Relaxed point defects in AgAlO2 (R-3m)

Each is one defect in a periodic cell, named by the atoms that it adds and removes. Nearby atoms may have rearranged, and its site needn't be the most stable one. Unless it was free, the lattice is the bulk crystal's, which may come from another functional.

Al in place of one O atom (Ag18Al19O35, charge -1), loosely relaxed in r2SCAN:
72
Lattice="-2.8799 -6.6509 6.13 -7.1998 -0.8314 -6.13 0 -8.3136 -6.13" pbc="T T T"
Ag -7.146 -9.154 -11.958
Al -7.237 -7.338 -9.202
Al -5.664 -10.026 -8.593
O -7.232 -5.751 -8.278
O -7.302 -10.697 -8.21
O -5.909 -8.269 -8.217
O -2.887 -8.287 -8.156
Ag -5.904 -3.457 -6.501
Ag -7.245 -5.804 -6.168
Ag -8.701 -13.347 -6.134
Ag -7.289 -10.825 -6.129
Ag -5.765 -8.254 -6.137
Ag -2.839 -8.275 -6.076
Ag -4.35 -5.734 -6.113
Ag -4.274 -10.809 -5.914
Al -5.086 -2.017 -4.9
O -8.721 -8.261 -4.234
O -7.159 -10.861 -4.101
O -5.714 -8.332 -4.104
O -7.2 -5.705 -4.084
O -8.655 -13.302 -3.978
O -1.468 -10.772 -3.951
O -2.936 -8.331 -3.995
O -4.335 -5.788 -3.979
O -1.501 -5.772 -4.019
O -5.768 -13.319 -3.934
O -4.321 -10.823 -3.92
O -2.977 -3.286 -3.877
O -5.696 -3.164 -3.674
O -4.403 -0.944 -3.653
Al -8.658 -11.612 -3.16
Al -7.218 -9.139 -3.243
Al -8.679 -6.637 -3.164
Al -5.786 -6.637 -3.151
Al -2.918 -6.654 -3.094
Al -7.225 -4.138 -3.057
Al -1.481 -4.116 -3.062
Al -7.213 -14.11 -3.021
Al -2.9 -11.653 -3.012
Al -5.78 -11.647 -3.02
Al -1.579 -9.185 -3.038
Al -4.381 -9.144 -3.034
Al -4.308 -4.203 -2.91
Al -2.83 -1.657 -2.904
O -8.653 -9.94 -2.452
O -7.237 -7.493 -2.451
O -1.383 -7.511 -2.279
O -5.818 -9.964 -2.176
O -4.328 -12.468 -2.065
O -7.242 -12.449 -2.119
O -2.942 -9.967 -2.069
O -4.346 -7.48 -2.138
O -8.644 -4.976 -2.147
O -5.803 -5.006 -2.092
O -2.865 -5.041 -2.065
O -1.397 -2.491 -2.103
O -4.214 -2.565 -1.798
Ag -7.141 -7.242 -0.378
Ag -1.498 -7.476 -0.165
Ag -4.345 -12.465 0.018
Ag -3.008 -9.97 -0.012
Ag -5.98 -9.847 -0.008
Ag -4.417 -7.464 0.013
Ag -2.898 -4.989 0.026
Ag -1.399 -2.424 0.039
Ag -5.782 -4.942 0.069
O -2.984 -9.993 2.028
O -2.924 -4.943 2.108
O -4.392 -7.467 2.155
Al -2.899 -8.262 2.965
Al -4.316 -5.82 3.119
O -2.857 -6.645 3.963

Al in place of one O atom (Ag18Al19O35, charge +2, atomic moments summing to 0.6 μB), loosely relaxed in r2SCAN:
72
Lattice="-2.8799 -6.6509 6.13 -7.1998 -0.8314 -6.13 0 -8.3136 -6.13" pbc="T T T"
Al -7.227 -7.299 -9.124
Al -5.664 -10.028 -8.585
O -7.28 -10.718 -8.209
O -5.881 -8.279 -8.215
O -2.914 -8.301 -8.201
O -7.218 -5.727 -8.221
Ag -5.882 -3.634 -6.416
Ag -8.694 -13.314 -6.125
Ag -7.279 -10.808 -6.101
Ag -5.774 -8.29 -6.108
Ag -2.846 -8.301 -6.1
Ag -7.281 -5.881 -6.131
Ag -4.302 -5.836 -6.119
Ag -7.164 -0.841 -6.11
Ag -4.271 -10.783 -5.942
Al -5.333 -1.896 -4.932
O -8.684 -8.277 -4.186
O -7.181 -10.833 -4.054
O -5.738 -8.315 -4.06
O -7.2 -5.717 -4.071
O -8.67 -13.317 -3.996
O -5.802 -13.313 -3.99
O -1.45 -10.759 -3.968
O -2.91 -8.335 -4.002
O -4.337 -5.789 -4.016
O -1.452 -5.792 -4.022
O -4.345 -10.805 -3.925
O -2.956 -3.291 -3.932
O -5.728 -3.192 -3.797
O -4.424 -0.916 -3.784
Al -7.228 -9.121 -3.172
Al -8.687 -6.636 -3.153
Al -8.656 -11.59 -3.134
Al -2.898 -6.654 -3.108
Al -5.785 -6.634 -3.135
Al -1.471 -4.111 -3.061
Al -7.221 -14.1 -3.024
Al -2.925 -11.655 -3.019
Al -5.791 -11.631 -3.012
Al -1.612 -9.212 -2.974
Al -4.389 -9.14 -3.023
Al -4.298 -4.197 -2.959
Al -7.24 -4.144 -3.039
Al -2.84 -1.659 -2.961
O -8.663 -9.921 -2.328
O -7.245 -7.46 -2.338
O -1.358 -7.526 -2.271
O -7.252 -12.451 -2.092
O -4.356 -12.485 -2.078
O -5.831 -9.948 -2.11
O -4.336 -7.464 -2.122
O -8.66 -4.977 -2.114
O -5.794 -4.979 -2.085
O -2.86 -5.031 -2.094
O -1.413 -2.472 -2.095
O -2.962 -9.986 -2.046
O -4.222 -2.558 -1.864
Ag -7.002 -7.19 -0.293
Ag -1.471 -7.509 -0.133
Ag -4.338 -12.471 0.011
Ag -2.987 -9.989 0.015
Ag -5.92 -9.88 0.029
Ag -4.305 -7.462 -0.008
Ag -2.887 -4.974 0.001
Ag -5.726 -4.86 0.044
Ag -1.425 -2.452 0.032
O -2.952 -9.982 2.062
O -4.402 -7.477 2.092
O -2.919 -4.933 2.087
Al -2.9 -8.267 2.977
Al -4.341 -5.814 3.066
O -2.897 -6.635 3.92

Al in place of one Ag atom (Ag17Al19O36, charge +2), loosely relaxed in r2SCAN:
72
Lattice="-2.8799 -6.6509 6.13 -7.1998 -0.8314 -6.13 0 -8.3136 -6.13" pbc="T T T"
O -7.195 -9.153 -10.454
Al -5.728 -9.994 -9.232
Al -7.204 -7.455 -9.224
O -7.199 -10.762 -8.325
O -5.8 -8.339 -8.325
O -2.901 -8.311 -8.22
O -7.197 -5.822 -8.247
Ag -7.207 -10.797 -6.172
Ag -5.768 -8.313 -6.169
Ag -8.654 -13.323 -6.138
Ag -4.327 -10.813 -6.131
Ag -2.864 -8.317 -6.131
Ag -7.199 -5.824 -6.134
Ag -4.327 -5.816 -6.137
Ag -5.771 -3.289 -6.137
O -8.649 -13.301 -4.058
O -5.743 -3.323 -4.058
O -5.764 -13.303 -4.018
O -7.219 -10.795 -4.034
O -4.327 -10.825 -4.016
O -1.451 -10.824 -4.042
O -8.684 -8.281 -3.954
O -5.77 -8.307 -4.031
O -2.885 -8.327 -4.046
O -7.198 -5.814 -4.021
O -4.307 -5.819 -4.028
O -1.437 -5.823 -4.046
O -2.858 -3.317 -4.016
Al -7.211 -14.128 -3.085
Al -8.643 -11.634 -3.075
Al -5.783 -11.633 -3.071
Al -1.473 -9.166 -3.091
Al -7.204 -9.136 -3.066
Al -4.337 -9.15 -3.064
Al -2.878 -6.659 -3.069
Al -5.745 -6.645 -3.069
Al -7.185 -4.151 -3.083
Al -4.299 -4.162 -3.063
Al -1.437 -4.16 -3.059
Al -2.868 -1.665 -3.05
Al -2.896 -11.646 -3.05
Al -8.612 -6.63 -3.04
O -1.397 -7.513 -2.181
O -7.223 -12.477 -2.118
O -4.339 -12.473 -2.077
O -8.645 -9.971 -2.088
O -5.775 -9.976 -2.107
O -2.886 -9.984 -2.112
O -7.196 -7.468 -2.089
O -4.311 -7.487 -2.103
O -8.63 -4.971 -2.091
O -5.754 -4.97 -2.119
O -2.862 -5 -2.102
O -4.313 -2.492 -2.117
O -1.431 -2.493 -2.075
Ag -4.313 -12.51 0.004
Ag -5.755 -9.979 0.002
Ag -2.882 -9.971 0.001
Ag -7.217 -7.473 -0.004
Ag -4.312 -7.481 0.032
Ag -1.441 -7.482 -0.003
Ag -5.753 -4.981 -0.004
Ag -2.874 -4.998 0.036
Ag -1.425 -2.473 0.004
Al 0 0 0.001
O -2.883 -9.97 2.115
O -7.179 -7.484 2.086
O -4.28 -7.454 2.187
O -2.883 -5.032 2.189
Al -2.878 -8.335 3.092
Al -4.352 -5.802 3.097
O -2.884 -6.643 4.326
